Relaxed point defects in Pt2ZrIn (P63/mmc)

Each is one defect in a periodic cell, named by the atoms that it adds and removes. Nearby atoms may have rearranged, and its site needn't be the most stable one. Unless it was free, the lattice is the bulk crystal's, which may come from another functional.

One interstitial He atom (HeIn16Pt32Zr16), relaxed in r2SCAN with the lattice free:
65
Lattice="4.483 7.7647 0 4.483 -7.7647 0 0 0 -17.265" pbc="T T T"
Pt 4.484 -2.625 -16.511
Pt 2.243 1.256 -16.511
Pt 6.726 1.257 -16.526
Pt 4.485 5.139 -16.511
Zr 4.459 -5.229 -15.15
Zr 6.726 -1.302 -15.15
Zr 4.511 2.536 -15.15
Zr 2.243 -1.332 -15.141
Pt 4.467 -2.616 -13.756
Pt 2.243 1.237 -13.756
Pt 6.726 1.257 -13.784
Pt 4.502 5.149 -13.756
In 2.243 3.845 -13.243
In 4.487 -0.036 -12.965
In 6.726 3.842 -12.965
In 4.482 7.729 -12.965
Pt 4.486 -5.214 -12.201
Pt 2.243 -1.332 -12.2
Pt 6.726 -1.333 -12.201
Pt 4.484 2.551 -12.201
Zr 4.476 -2.62 -10.82
Zr 2.243 1.246 -10.82
Zr 6.726 1.257 -10.82
He 2.243 3.845 -10.82
Zr 4.494 5.144 -10.82
Pt 4.486 -5.214 -9.439
Pt 2.243 -1.332 -9.44
Pt 6.726 -1.333 -9.439
Pt 4.484 2.551 -9.439
In 4.487 -0.036 -8.675
In 6.726 3.842 -8.675
In 4.482 7.729 -8.675
In 2.243 3.845 -8.396
Pt 4.467 -2.616 -7.884
Pt 2.243 1.237 -7.884
Pt 6.726 1.257 -7.856
Pt 4.502 5.149 -7.884
Zr 4.459 -5.229 -6.489
Zr 2.243 -1.332 -6.499
Zr 6.726 -1.302 -6.489
Zr 4.511 2.536 -6.489
Pt 4.484 -2.625 -5.128
Pt 2.243 1.256 -5.128
Pt 6.726 1.257 -5.113
Pt 4.485 5.139 -5.128
In 2.243 3.845 -4.357
In 4.481 -0.04 -4.333
In 6.726 3.849 -4.333
In 4.489 7.725 -4.333
Pt 4.486 -5.213 -3.562
Pt 2.243 -1.332 -3.563
Pt 6.726 -1.333 -3.562
Pt 4.484 2.551 -3.562
Zr 4.49 -2.629 -2.187
Zr 2.243 1.263 -2.187
Zr 6.726 1.257 -2.187
Zr 4.479 5.136 -2.187
Pt 4.486 -5.213 -0.812
Pt 2.243 -1.332 -0.812
Pt 6.726 -1.333 -0.812
Pt 4.484 2.551 -0.812
In 4.481 -0.04 -0.041
In 2.243 3.845 -0.018
In 6.726 3.849 -0.041
In 4.489 7.725 -0.041
